Relaxed structures from a DFT study of the fcc Cu(111) / 3 Cl atoms per nm² / fcc Cu(111) junction

They can include metastable forms and reference structures, such as a clean host or a free molecule. Learned potentials proposed many of the starting structures, and made any amorphous part.

The stack (Cl2Cu118), relaxed in r2SCAN under constraints:
120
Lattice="8.7585 0 0 -4.3793 7.5851 0 0 0 32" pbc="T T F"
Cu 2.92 0 6.5
Cu 7.299 0 6.5
Cu 0.73 1.264 6.5
Cu 5.109 1.264 6.5
Cu -1.46 2.528 6.5
Cu 2.92 2.528 6.5
Cu 0.73 3.793 6.5
Cu 5.109 3.793 6.5
Cu -1.46 5.057 6.5
Cu 2.92 5.057 6.5
Cu -3.649 6.321 6.5
Cu 0.73 6.321 6.5
Cu 1.46 0 8.564
Cu 5.839 0 8.564
Cu -0.73 1.264 8.564
Cu 3.649 1.264 8.564
Cu 1.46 2.528 8.564
Cu 5.839 2.528 8.564
Cu -0.73 3.793 8.564
Cu 3.649 3.793 8.564
Cu -2.92 5.057 8.564
Cu 1.46 5.057 8.564
Cu -0.73 6.321 8.564
Cu 3.649 6.321 8.564
Cu 4.385 0.004 10.625
Cu 2.195 1.264 10.625
Cu 6.575 1.266 10.626
Cu 0.005 2.525 10.619
Cu 4.385 2.531 10.625
Cu -2.18 3.794 10.627
Cu 2.197 3.791 10.615
Cu 0.01 5.057 10.619
Cu 4.389 5.056 10.618
Cu -2.182 6.323 10.626
Cu 2.195 6.319 10.617
Cu -4.373 7.582 10.626
Cu 2.93 0.01 12.703
Cu 0.732 1.25 12.691
Cu 5.118 1.274 12.701
Cu -1.448 2.518 12.695
Cu 2.937 2.525 12.68
Cu 0.742 3.779 12.673
Cu 5.142 3.796 12.692
Cu 2.946 5.049 12.671
Cu -1.436 5.07 12.685
Cu -3.62 6.316 12.693
Cu 0.733 6.342 12.678
Cu 2.918 7.583 12.68
Cu 1.451 5.089 14.638
Cu 1.497 2.487 14.708
Cu -0.752 3.797 14.704
Cu 3.689 3.75 14.718
Cu 3.686 6.354 14.686
Cu 5.838 0.012 14.784
Cu 3.663 1.262 14.799
Cu 8.029 1.25 14.776
Cu 5.856 2.526 14.801
Cu -2.888 5.054 14.786
Cu -0.715 6.332 14.791
Cu -2.903 7.578 14.796
Cl 3.032 5.222 16.814
Cu 7.298 0.081 16.915
Cu 0.757 1.171 16.921
Cu 5.125 1.271 16.914
Cu 2.995 2.437 16.92
Cu 7.253 2.499 16.919
Cl 0.63 3.606 16.862
Cu 5.173 3.757 16.923
Cu -1.49 5.092 16.912
Cu -3.575 6.339 16.923
Cu 0.685 6.41 16.922
Cu -1.446 7.575 16.914
Cu 2.216 1.251 19.036
Cu 6.586 1.259 19.032
Cu 4.398 2.52 19.028
Cu -2.181 3.79 19.035
Cu -2.172 6.315 19.028
Cu -4.358 7.582 19.041
Cu 0.018 7.58 19.028
Cu 0.002 2.493 19.12
Cu 4.427 5.043 19.106
Cu 0.002 5.085 19.09
Cu 2.186 6.339 19.095
Cu 2.228 3.756 19.165
Cu 5.842 0.006 21.124
Cu 8.03 1.247 21.132
Cu 3.664 1.256 21.11
Cu 1.465 2.503 21.144
Cu 5.849 2.521 21.109
Cu -0.726 3.788 21.12
Cu 3.68 3.783 21.141
Cu -2.896 5.055 21.13
Cu 1.468 5.053 21.132
Cu -0.727 6.328 21.124
Cu 3.662 6.317 21.119
Cu -2.905 7.577 21.112
Cu 0.732 1.257 23.182
Cu 5.111 1.257 23.182
Cu 2.921 2.521 23.182
Cu 7.3 2.521 23.182
Cu 0.732 3.786 23.182
Cu 5.111 3.786 23.182
Cu -1.458 5.05 23.182
Cu 2.921 5.05 23.182
Cu 0.732 6.314 23.182
Cu 5.111 6.314 23.182
Cu -1.458 7.578 23.182
Cu 2.921 7.578 23.182
Cu 2.191 1.257 25.246
Cu 6.571 1.257 25.246
Cu 0.002 2.521 25.246
Cu 4.381 2.521 25.246
Cu 2.191 3.786 25.246
Cu 6.571 3.786 25.246
Cu 0.002 5.05 25.246
Cu 4.381 5.05 25.246
Cu -2.188 6.314 25.246
Cu 2.191 6.314 25.246
Cu 0.002 7.578 25.246
Cu 4.381 7.578 25.246

The stack (Cl2Cu118), relaxed in r2SCAN under constraints:
120
Lattice="8.7585 0 0 -4.3793 7.5851 0 0 0 32" pbc="T T F"
Cu 2.92 0 6.5
Cu 7.299 0 6.5
Cu 0.73 1.264 6.5
Cu 5.109 1.264 6.5
Cu -1.46 2.528 6.5
Cu 2.92 2.528 6.5
Cu 0.73 3.793 6.5
Cu 5.109 3.793 6.5
Cu -1.46 5.057 6.5
Cu 2.92 5.057 6.5
Cu -3.649 6.321 6.5
Cu 0.73 6.321 6.5
Cu 1.46 0 8.564
Cu 5.839 0 8.564
Cu -0.73 1.264 8.564
Cu 3.649 1.264 8.564
Cu 1.46 2.528 8.564
Cu 5.839 2.528 8.564
Cu -0.73 3.793 8.564
Cu 3.649 3.793 8.564
Cu -2.92 5.057 8.564
Cu 1.46 5.057 8.564
Cu -0.73 6.321 8.564
Cu 3.649 6.321 8.564
Cu 0.007 0 10.633
Cu 4.396 0 10.615
Cu 2.189 1.278 10.604
Cu 6.596 1.264 10.622
Cu 0.008 2.527 10.635
Cu 4.394 2.531 10.627
Cu -2.181 3.78 10.614
Cu 2.198 3.806 10.614
Cu 0.015 5.055 10.627
Cu 4.388 5.058 10.635
Cu -2.191 6.308 10.605
Cu 2.217 6.321 10.622
Cu 2.907 0 12.585
Cu 2.922 2.551 12.634
Cu -1.458 5.035 12.635
Cu 7.321 0 12.714
Cu 0.744 1.262 12.71
Cu 5.162 1.258 12.658
Cu -1.44 2.529 12.714
Cu 0.753 3.79 12.706
Cu 5.133 3.796 12.707
Cu 2.94 5.057 12.714
Cu -3.635 6.324 12.711
Cu 0.782 6.328 12.657
Cu 1.37 0 14.817
Cu 5.97 0.002 14.815
Cu -0.709 1.27 14.827
Cu 5.923 2.547 14.824
Cu 1.41 2.563 14.816
Cu -0.714 3.728 14.817
Cu 3.668 3.859 14.817
Cu 1.547 5.038 14.824
Cu 5.794 5.025 14.816
Cu 3.672 6.316 14.827
Cl 3.638 1.455 14.969
Cl -0.717 6.134 14.972
Cu 0.019 0.001 16.943
Cu 0.016 2.531 16.945
Cu 4.396 5.056 16.944
Cu 2.157 1.266 17.036
Cu 6.605 1.257 16.953
Cu -2.178 3.773 16.964
Cu 2.202 3.815 16.965
Cu -2.222 6.321 17.035
Cu 2.227 6.33 16.954
Cu 4.444 0.001 17.112
Cu 4.421 2.565 17.055
Cu 0.041 5.021 17.057
Cu -0.696 1.265 19.042
Cu 3.683 6.322 19.042
Cu 1.475 0.001 19.066
Cu 5.887 0.001 19.067
Cu 3.659 1.272 19.076
Cu 1.475 2.548 19.053
Cu 5.869 2.513 19.062
Cu -0.718 3.785 19.055
Cu 3.662 3.802 19.054
Cu -2.904 5.04 19.053
Cu 1.489 5.074 19.063
Cu -0.721 6.316 19.077
Cu 2.932 0.002 21.132
Cu 7.317 0.002 21.12
Cu 0.746 1.268 21.121
Cu 5.123 1.263 21.128
Cu -1.444 2.527 21.119
Cu 2.932 2.534 21.128
Cu 0.744 3.797 21.12
Cu 5.123 3.791 21.12
Cu -1.447 5.054 21.128
Cu 2.935 5.061 21.119
Cu -3.633 6.321 21.121
Cu 0.743 6.326 21.128
Cu 0.008 0.002 23.182
Cu 4.387 0.002 23.182
Cu 2.198 1.266 23.182
Cu 6.577 1.266 23.182
Cu 0.008 2.53 23.182
Cu 4.387 2.53 23.182
Cu -2.181 3.794 23.182
Cu 2.198 3.794 23.182
Cu 0.008 5.059 23.182
Cu 4.387 5.059 23.182
Cu -2.181 6.323 23.182
Cu 2.198 6.323 23.182
Cu 1.468 0.002 25.246
Cu 5.847 0.002 25.246
Cu -0.722 1.266 25.246
Cu 3.658 1.266 25.246
Cu 1.468 2.53 25.246
Cu 5.847 2.53 25.246
Cu -0.722 3.794 25.246
Cu 3.658 3.794 25.246
Cu -2.911 5.059 25.246
Cu 1.468 5.059 25.246
Cu -0.722 6.323 25.246
Cu 3.658 6.323 25.246

The stack (Cl2Cu118), relaxed in r2SCAN under constraints:
120
Lattice="8.7585 0 0 -4.3793 7.5851 0 0 0 32" pbc="T T F"
Cu 2.92 0 6.5
Cu 7.299 0 6.5
Cu 0.73 1.264 6.5
Cu 5.109 1.264 6.5
Cu -1.46 2.528 6.5
Cu 2.92 2.528 6.5
Cu 0.73 3.793 6.5
Cu 5.109 3.793 6.5
Cu -1.46 5.057 6.5
Cu 2.92 5.057 6.5
Cu -3.649 6.321 6.5
Cu 0.73 6.321 6.5
Cu 1.46 0 8.564
Cu 5.839 0 8.564
Cu -0.73 1.264 8.564
Cu 3.649 1.264 8.564
Cu 1.46 2.528 8.564
Cu 5.839 2.528 8.564
Cu -0.73 3.793 8.564
Cu 3.649 3.793 8.564
Cu -2.92 5.057 8.564
Cu 1.46 5.057 8.564
Cu -0.73 6.321 8.564
Cu 3.649 6.321 8.564
Cu 0.003 0.001 10.617
Cu 4.403 0 10.615
Cu 2.2 1.269 10.617
Cu 6.573 1.268 10.628
Cu 0 2.543 10.615
Cu 4.387 2.524 10.63
Cu -2.184 3.793 10.629
Cu 2.194 3.791 10.63
Cu 4.378 5.042 10.607
Cu 0.012 5.058 10.629
Cu -2.179 6.317 10.617
Cu 2.197 6.32 10.629
Cu 0.711 1.316 12.628
Cu 5.089 6.266 12.623
Cu -1.387 7.583 12.624
Cu 7.296 0.013 12.689
Cu 5.123 1.267 12.713
Cu -1.452 2.533 12.708
Cu 2.936 2.535 12.706
Cu 0.747 3.795 12.715
Cu 5.118 3.78 12.694
Cu 2.923 5.047 12.692
Cu -1.428 5.05 12.69
Cu 0.75 6.318 12.708
Cl 1.492 0.017 14.605
Cu 5.869 4.958 14.738
Cu 3.561 6.289 14.742
Cu 5.854 0.011 14.806
Cu 3.726 1.304 14.827
Cu 7.988 1.306 14.818
Cu 5.858 2.53 14.808
Cu 1.471 2.601 14.826
Cu -0.712 3.801 14.807
Cu 3.662 3.797 14.803
Cu 1.467 5.061 14.81
Cu -0.654 6.299 14.82
Cu 7.263 0.058 16.915
Cu 5.14 1.297 16.926
Cu -1.439 2.556 16.928
Cu 2.945 2.562 16.933
Cu 0.75 3.829 16.928
Cu 5.136 3.757 16.909
Cu -1.38 5.051 16.917
Cu 2.883 5.055 16.909
Cu 0.755 6.347 16.929
Cu 3.047 0.07 16.995
Cu 0.737 1.4 16.997
Cl -3.626 6.344 17.126
Cu 5.858 0.04 19.027
Cu -0.723 1.307 19.045
Cu 3.685 1.311 19.044
Cu 1.491 2.579 19.042
Cu 5.861 2.564 19.021
Cu -0.698 3.825 19.027
Cu 3.673 3.824 19.029
Cu 1.486 5.091 19.022
Cu -0.687 6.345 19.047
Cu 1.519 0.092 19.113
Cu -2.862 5.042 19.108
Cu 3.617 6.36 19.108
Cu 0.028 0.041 21.119
Cu 4.412 0.038 21.106
Cu 2.231 1.316 21.128
Cu 6.596 1.301 21.107
Cu 0.034 2.565 21.106
Cu 4.415 2.567 21.105
Cu -2.15 3.816 21.12
Cu 2.221 3.834 21.105
Cu 0.035 5.09 21.107
Cu 4.408 5.09 21.118
Cu -2.153 6.358 21.118
Cu 2.206 6.358 21.12
Cu 2.96 0.038 23.171
Cu 7.339 0.038 23.171
Cu 0.77 1.302 23.171
Cu 5.15 1.302 23.171
Cu -1.419 2.566 23.171
Cu 2.96 2.566 23.171
Cu 0.77 3.83 23.171
Cu 5.15 3.83 23.171
Cu -1.419 5.094 23.171
Cu 2.96 5.094 23.171
Cu -3.609 6.358 23.171
Cu 0.77 6.358 23.171
Cu 1.5 0.038 25.235
Cu 5.879 0.038 25.235
Cu -0.69 1.302 25.235
Cu 3.69 1.302 25.235
Cu 1.5 2.566 25.235
Cu 5.879 2.566 25.235
Cu -0.69 3.83 25.235
Cu 3.69 3.83 25.235
Cu -2.879 5.094 25.235
Cu 1.5 5.094 25.235
Cu -0.69 6.358 25.235
Cu 3.69 6.358 25.235

The stack (Cl2Cu117), relaxed in r2SCAN under constraints:
119
Lattice="8.7585 0 0 -4.3793 7.5851 0 0 0 32" pbc="T T F"
Cu 2.92 0 6.5
Cu 7.299 0 6.5
Cu 0.73 1.264 6.5
Cu 5.109 1.264 6.5
Cu -1.46 2.528 6.5
Cu 2.92 2.528 6.5
Cu 0.73 3.793 6.5
Cu 5.109 3.793 6.5
Cu -1.46 5.057 6.5
Cu 2.92 5.057 6.5
Cu -3.649 6.321 6.5
Cu 0.73 6.321 6.5
Cu 1.46 0 8.564
Cu 5.839 0 8.564
Cu -0.73 1.264 8.564
Cu 3.649 1.264 8.564
Cu 1.46 2.528 8.564
Cu 5.839 2.528 8.564
Cu -0.73 3.793 8.564
Cu 3.649 3.793 8.564
Cu -2.92 5.057 8.564
Cu 1.46 5.057 8.564
Cu -0.73 6.321 8.564
Cu 3.649 6.321 8.564
Cu 4.383 0.004 10.623
Cu 2.194 1.263 10.624
Cu 6.577 1.264 10.622
Cu 0.009 2.528 10.623
Cu 4.384 2.526 10.617
Cu -2.179 3.791 10.623
Cu 2.193 3.791 10.617
Cu 0.004 5.059 10.622
Cu 4.383 5.054 10.619
Cu -2.187 6.321 10.626
Cu 2.192 6.325 10.623
Cu -4.372 7.583 10.626
Cu 0.737 1.251 12.689
Cu 5.139 1.263 12.69
Cu -1.431 2.521 12.685
Cu 2.938 2.538 12.679
Cu 0.732 3.806 12.69
Cu 5.134 3.79 12.672
Cu -1.452 5.059 12.694
Cu 2.924 5.066 12.671
Cu -3.643 6.311 12.698
Cu 0.728 6.332 12.684
Cu -1.457 7.574 12.687
Cu 2.936 7.581 12.694
Cu 3.65 1.235 14.666
Cu 1.453 2.504 14.669
Cu 5.881 2.546 14.734
Cu 3.692 3.849 14.701
Cu 1.469 5.092 14.732
Cu 8.014 1.261 14.792
Cu -0.749 3.789 14.769
Cu -2.9 5.065 14.787
Cu -0.709 6.299 14.792
Cu 3.661 6.333 14.786
Cu -2.913 7.579 14.772
Cu 1.482 7.559 14.769
Cu 7.25 0.009 16.89
Cu 0.655 1.129 16.893
Cl 4.293 1.733 16.871
Cu 7.292 2.521 16.889
Cl 1.542 3.318 16.871
Cu 5.165 3.879 16.893
Cu -1.416 5.011 16.891
Cu 2.977 5.141 16.89
Cu 0.738 6.307 16.891
Cu 5.105 6.301 16.889
Cu -1.525 7.443 16.89
Cu 8.014 1.263 18.986
Cu 5.876 2.544 19.041
Cu -0.748 3.789 19.008
Cu -2.901 5.064 18.993
Cu 1.468 5.09 19.042
Cu -0.71 6.299 18.986
Cu 3.66 6.333 18.992
Cu -2.914 7.581 19.005
Cu 1.478 7.561 19.007
Cu 3.646 1.239 19.094
Cu 1.451 2.507 19.097
Cu 3.689 3.846 19.071
Cu 0.725 1.254 21.083
Cu 5.125 1.264 21.079
Cu -1.444 2.523 21.088
Cu 2.927 2.539 21.089
Cu 0.722 3.805 21.08
Cu 5.122 3.792 21.097
Cu -1.463 5.061 21.08
Cu 2.914 5.067 21.097
Cu 0.719 6.331 21.088
Cu 5.107 6.315 21.076
Cu -1.465 7.576 21.083
Cu 2.925 7.584 21.08
Cu 4.371 0.002 23.141
Cu 8.75 0.002 23.141
Cu 2.181 1.267 23.141
Cu 6.56 1.267 23.141
Cu -0.009 2.531 23.141
Cu 4.371 2.531 23.141
Cu 2.181 3.795 23.141
Cu 6.56 3.795 23.141
Cu -0.009 5.059 23.141
Cu 4.371 5.059 23.141
Cu -2.198 6.323 23.141
Cu 2.181 6.323 23.141
Cu 1.451 0.002 25.205
Cu 5.83 0.002 25.205
Cu 3.641 1.267 25.205
Cu 8.02 1.267 25.205
Cu 1.451 2.531 25.205
Cu 5.83 2.531 25.205
Cu -0.738 3.795 25.205
Cu 3.641 3.795 25.205
Cu 1.451 5.059 25.205
Cu 5.83 5.059 25.205
Cu -0.738 6.323 25.205
Cu 3.641 6.323 25.205

The stack (Cl2Cu118), relaxed in r2SCAN under constraints:
120
Lattice="8.7585 0 0 -4.3793 7.5851 0 0 0 32" pbc="T T F"
Cu 2.92 0 6.5
Cu 7.299 0 6.5
Cu 0.73 1.264 6.5
Cu 5.109 1.264 6.5
Cu -1.46 2.528 6.5
Cu 2.92 2.528 6.5
Cu 0.73 3.793 6.5
Cu 5.109 3.793 6.5
Cu -1.46 5.057 6.5
Cu 2.92 5.057 6.5
Cu -3.649 6.321 6.5
Cu 0.73 6.321 6.5
Cu 1.46 0 8.564
Cu 5.839 0 8.564
Cu -0.73 1.264 8.564
Cu 3.649 1.264 8.564
Cu 1.46 2.528 8.564
Cu 5.839 2.528 8.564
Cu -0.73 3.793 8.564
Cu 3.649 3.793 8.564
Cu -2.92 5.057 8.564
Cu 1.46 5.057 8.564
Cu -0.73 6.321 8.564
Cu 3.649 6.321 8.564
Cu 0.006 0 10.636
Cu 2.191 1.265 10.626
Cu 6.596 1.261 10.606
Cu 0.022 2.533 10.615
Cu 4.387 2.53 10.614
Cu -2.178 3.797 10.626
Cu 2.19 3.806 10.62
Cu 0.011 5.057 10.635
Cu 4.381 5.069 10.62
Cu -2.19 6.312 10.616
Cu 2.2 6.321 10.638
Cu 0.004 7.569 10.604
Cu 5.144 1.233 12.589
Cu -1.413 2.522 12.636
Cu 2.921 2.561 12.648
Cu 5.102 3.817 12.647
Cu -1.456 7.556 12.633
Cu 7.314 0 12.72
Cu 0.738 1.267 12.709
Cu 0.745 3.795 12.712
Cu -1.444 5.061 12.709
Cu 2.932 5.059 12.715
Cu -3.637 6.322 12.71
Cu 0.747 6.32 12.717
Cu -0.664 1.229 14.828
Cu 1.419 2.578 14.832
Cu -0.66 3.815 14.824
Cu 3.597 3.893 14.824
Cu -2.928 5.133 14.827
Cu 1.463 5.058 14.833
Cu -0.712 6.244 14.83
Cu 3.66 6.331 14.834
Cu -2.968 7.547 14.826
Cu 1.524 7.496 14.825
Cl 3.477 1.182 14.917
Cl 5.956 2.691 14.924
Cu 0.719 1.268 16.966
Cu -1.416 2.527 17.049
Cu 2.9 2.573 17.042
Cu 0.731 3.801 16.956
Cu 5.089 3.836 17.047
Cu -1.445 5.074 16.97
Cu 2.922 5.063 16.954
Cu -3.648 6.329 16.957
Cu 0.744 6.318 16.958
Cu 2.925 7.579 16.957
Cu 5.136 1.232 17.104
Cu -1.473 7.555 17.057
Cu 1.466 5.053 19.048
Cu 3.655 6.316 19.047
Cu 1.449 0.008 19.056
Cu 3.641 1.274 19.077
Cu 8.022 1.254 19.065
Cu 1.444 2.528 19.06
Cu 5.842 2.544 19.078
Cu -0.727 3.808 19.056
Cu 3.648 3.8 19.073
Cu -2.906 5.074 19.062
Cu -0.712 6.324 19.068
Cu 1.474 7.568 19.07
Cu 0.007 0.003 21.124
Cu 4.388 0.006 21.131
Cu 2.195 1.268 21.132
Cu 6.574 1.267 21.13
Cu 0.004 2.531 21.123
Cu 4.386 2.533 21.137
Cu -2.181 3.799 21.132
Cu 2.197 3.795 21.125
Cu 0.008 5.059 21.125
Cu 4.387 5.061 21.126
Cu -2.182 6.328 21.124
Cu 2.198 6.321 21.125
Cu 2.932 0.004 23.186
Cu 7.311 0.004 23.186
Cu 0.742 1.268 23.186
Cu 5.121 1.268 23.186
Cu -1.448 2.532 23.186
Cu 2.932 2.532 23.186
Cu 0.742 3.797 23.186
Cu 5.121 3.797 23.186
Cu -1.448 5.061 23.186
Cu 2.932 5.061 23.186
Cu -3.637 6.325 23.186
Cu 0.742 6.325 23.186
Cu 1.472 0.004 25.25
Cu 5.851 0.004 25.25
Cu -0.718 1.268 25.25
Cu 3.661 1.268 25.25
Cu 1.472 2.532 25.25
Cu 5.851 2.532 25.25
Cu -0.718 3.797 25.25
Cu 3.662 3.797 25.25
Cu -2.907 5.061 25.25
Cu 1.472 5.061 25.25
Cu -0.718 6.325 25.25
Cu 3.662 6.325 25.25

The stack (Cl2Cu116), relaxed in r2SCAN under constraints:
118
Lattice="8.7585 0 0 -4.3793 7.5851 0 0 0 32" pbc="T T F"
Cu 2.92 0 6.5
Cu 7.299 0 6.5
Cu 0.73 1.264 6.5
Cu 5.109 1.264 6.5
Cu -1.46 2.528 6.5
Cu 2.92 2.528 6.5
Cu 0.73 3.793 6.5
Cu 5.109 3.793 6.5
Cu -1.46 5.057 6.5
Cu 2.92 5.057 6.5
Cu -3.649 6.321 6.5
Cu 0.73 6.321 6.5
Cu 1.46 0 8.564
Cu 5.839 0 8.564
Cu -0.73 1.264 8.564
Cu 3.649 1.264 8.564
Cu 1.46 2.528 8.564
Cu 5.839 2.528 8.564
Cu -0.73 3.793 8.564
Cu 3.649 3.793 8.564
Cu -2.92 5.057 8.564
Cu 1.46 5.057 8.564
Cu -0.73 6.321 8.564
Cu 3.649 6.321 8.564
Cu 0.002 0.002 10.62
Cu 2.193 1.262 10.622
Cu 6.573 1.261 10.62
Cu 0.003 2.526 10.621
Cu 4.387 2.526 10.616
Cu -2.185 3.791 10.618
Cu 2.194 3.791 10.621
Cu 0.003 5.052 10.618
Cu 4.386 5.056 10.62
Cu -2.187 6.316 10.621
Cu 2.193 6.323 10.622
Cu 0.005 7.581 10.621
Cu 5.112 1.246 12.682
Cu 0.746 1.263 12.694
Cu -1.449 2.521 12.679
Cu 2.941 2.524 12.676
Cu 0.748 3.786 12.69
Cu 5.113 3.8 12.68
Cu -1.455 5.057 12.685
Cu 2.928 5.067 12.676
Cu -3.643 6.329 12.682
Cu 0.736 6.304 12.682
Cu -1.453 7.568 12.678
Cu 2.926 7.578 12.692
Cu 3.627 1.232 14.734
Cu 8.026 1.225 14.719
Cu 1.512 2.52 14.749
Cu 5.819 2.524 14.659
Cu -0.737 3.821 14.696
Cu 3.631 3.813 14.731
Cu -2.921 5.069 14.746
Cu 1.464 7.556 14.748
Cu 1.474 5.046 14.776
Cu -0.721 6.308 14.771
Cu 3.66 6.321 14.776
Cu -2.908 7.58 14.78
Cu 2.194 1.247 16.845
Cl -0.667 2.583 16.757
Cu 2.219 3.77 16.841
Cu 4.399 5.063 16.829
Cu -2.179 6.286 16.84
Cu 2.205 6.316 16.842
Cu 0.014 7.535 16.834
Cl 5.1 2.439 16.913
Cu 0.014 5.066 16.853
Cu 4.387 7.542 16.858
Cu 2.896 2.497 18.936
Cu 0.774 3.784 18.95
Cu -1.443 5.044 18.931
Cu 2.933 5.021 18.903
Cu 0.745 6.294 18.912
Cu 5.123 6.283 18.908
Cu 2.942 7.538 18.933
Cu -1.449 7.558 18.906
Cu 0.771 1.206 18.952
Cu 5.139 1.197 18.978
Cu -1.416 2.494 19.02
Cu 5.134 3.792 18.957
Cu -0.701 1.217 20.998
Cu 3.666 1.231 20.989
Cu 1.472 2.493 21.004
Cu 5.859 2.496 20.998
Cu -0.7 3.772 20.997
Cu 3.667 3.756 20.986
Cu -2.895 5.026 20.987
Cu 1.486 5.032 21
Cu -0.706 6.296 20.995
Cu 3.673 6.276 20.996
Cu -2.895 7.539 21.002
Cu 1.486 7.545 20.992
Cu 2.218 1.227 23.05
Cu 6.597 1.227 23.05
Cu 0.028 2.491 23.05
Cu 4.408 2.491 23.05
Cu -2.161 3.755 23.05
Cu 2.218 3.755 23.05
Cu 0.028 5.019 23.05
Cu 4.408 5.019 23.05
Cu -2.161 6.284 23.05
Cu 2.218 6.284 23.05
Cu -4.351 7.548 23.05
Cu 0.028 7.548 23.05
Cu 0.758 1.227 25.115
Cu 5.137 1.227 25.115
Cu -1.431 2.491 25.115
Cu 2.948 2.491 25.115
Cu 0.758 3.755 25.115
Cu 5.137 3.755 25.115
Cu -1.431 5.019 25.115
Cu 2.948 5.019 25.115
Cu -3.621 6.284 25.115
Cu 0.758 6.284 25.115
Cu -1.431 7.548 25.115
Cu 2.948 7.548 25.115

The stack (Cl2Cu115), relaxed in r2SCAN under constraints:
117
Lattice="8.7585 0 0 -4.3793 7.5851 0 0 0 32" pbc="T T F"
Cu 2.92 0 6.5
Cu 7.299 0 6.5
Cu 0.73 1.264 6.5
Cu 5.109 1.264 6.5
Cu -1.46 2.528 6.5
Cu 2.92 2.528 6.5
Cu 0.73 3.793 6.5
Cu 5.109 3.793 6.5
Cu -1.46 5.057 6.5
Cu 2.92 5.057 6.5
Cu -3.649 6.321 6.5
Cu 0.73 6.321 6.5
Cu 1.46 0 8.564
Cu 5.839 0 8.564
Cu -0.73 1.264 8.564
Cu 3.649 1.264 8.564
Cu 1.46 2.528 8.564
Cu 5.839 2.528 8.564
Cu -0.73 3.793 8.564
Cu 3.649 3.793 8.564
Cu -2.92 5.057 8.564
Cu 1.46 5.057 8.564
Cu -0.73 6.321 8.564
Cu 3.649 6.321 8.564
Cu 4.388 0.001 10.623
Cu 2.192 1.264 10.621
Cu 6.575 1.263 10.628
Cu 0.001 2.526 10.622
Cu 4.387 2.525 10.62
Cu -2.182 3.787 10.621
Cu 2.199 3.79 10.62
Cu 0.009 5.061 10.62
Cu 4.388 5.053 10.623
Cu -2.187 6.323 10.62
Cu 2.195 6.323 10.625
Cu -4.378 7.584 10.621
Cu 7.314 0.002 12.703
Cu 0.742 1.262 12.687
Cu 5.123 1.266 12.7
Cu -1.445 2.529 12.699
Cu 2.934 2.53 12.683
Cu 0.743 3.789 12.671
Cu 5.121 3.79 12.686
Cu -1.449 5.053 12.671
Cu 2.929 5.056 12.675
Cu -3.636 6.322 12.686
Cu 0.74 6.316 12.698
Cu -1.445 7.58 12.676
Cu -0.701 1.29 14.745
Cu 3.625 1.256 14.718
Cu 5.865 2.557 14.746
Cu 3.649 3.802 14.743
Cu 3.669 6.288 14.725
Cu -2.894 7.578 14.746
Cu 1.453 7.555 14.721
Cu 1.479 2.528 14.756
Cu -0.711 3.801 14.752
Cu 1.468 5.048 14.751
Cu -2.912 5.06 14.757
Cu -0.725 6.312 14.751
Cu 2.104 1.244 16.809
Cl 4.887 1.376 16.781
Cu 0.04 2.612 16.814
Cu 2.226 3.815 16.812
Cu -2.109 3.854 16.813
Cu 4.432 4.947 16.813
Cu 0.064 5.138 16.813
Cu -2.163 6.349 16.814
Cl 3.191 7.448 16.81
Cu -0.697 1.293 18.881
Cu 3.642 1.262 18.889
Cu 1.486 2.529 18.864
Cu 5.872 2.558 18.877
Cu -0.704 3.804 18.871
Cu 3.659 3.802 18.878
Cu -2.904 5.065 18.865
Cu 1.477 5.053 18.868
Cu -0.714 6.319 18.869
Cu 3.678 6.294 18.892
Cu -2.886 7.584 18.877
Cu 1.461 7.559 18.91
Cu 2.936 0 20.939
Cu 7.314 0.005 20.921
Cu 0.74 1.267 20.932
Cu 5.12 1.273 20.92
Cu -1.448 2.534 20.924
Cu 2.933 2.531 20.932
Cu 0.741 3.792 20.944
Cu 5.12 3.796 20.932
Cu -1.452 5.06 20.944
Cu 2.927 5.061 20.94
Cu -3.639 6.328 20.932
Cu 0.738 6.318 20.923
Cu 0.001 0.004 22.988
Cu 4.38 0.004 22.988
Cu 2.191 1.268 22.988
Cu 6.57 1.268 22.988
Cu 0.001 2.532 22.988
Cu 4.38 2.532 22.988
Cu -2.189 3.797 22.988
Cu 2.191 3.797 22.988
Cu 0.001 5.061 22.988
Cu 4.38 5.061 22.988
Cu -2.189 6.325 22.988
Cu 2.191 6.325 22.988
Cu 1.461 0.004 25.052
Cu 5.84 0.004 25.052
Cu -0.729 1.268 25.052
Cu 3.65 1.268 25.052
Cu 1.461 2.532 25.052
Cu 5.84 2.532 25.052
Cu -0.729 3.797 25.052
Cu 3.65 3.797 25.052
Cu -2.918 5.061 25.052
Cu 1.461 5.061 25.052
Cu -0.729 6.325 25.052
Cu 3.65 6.325 25.052
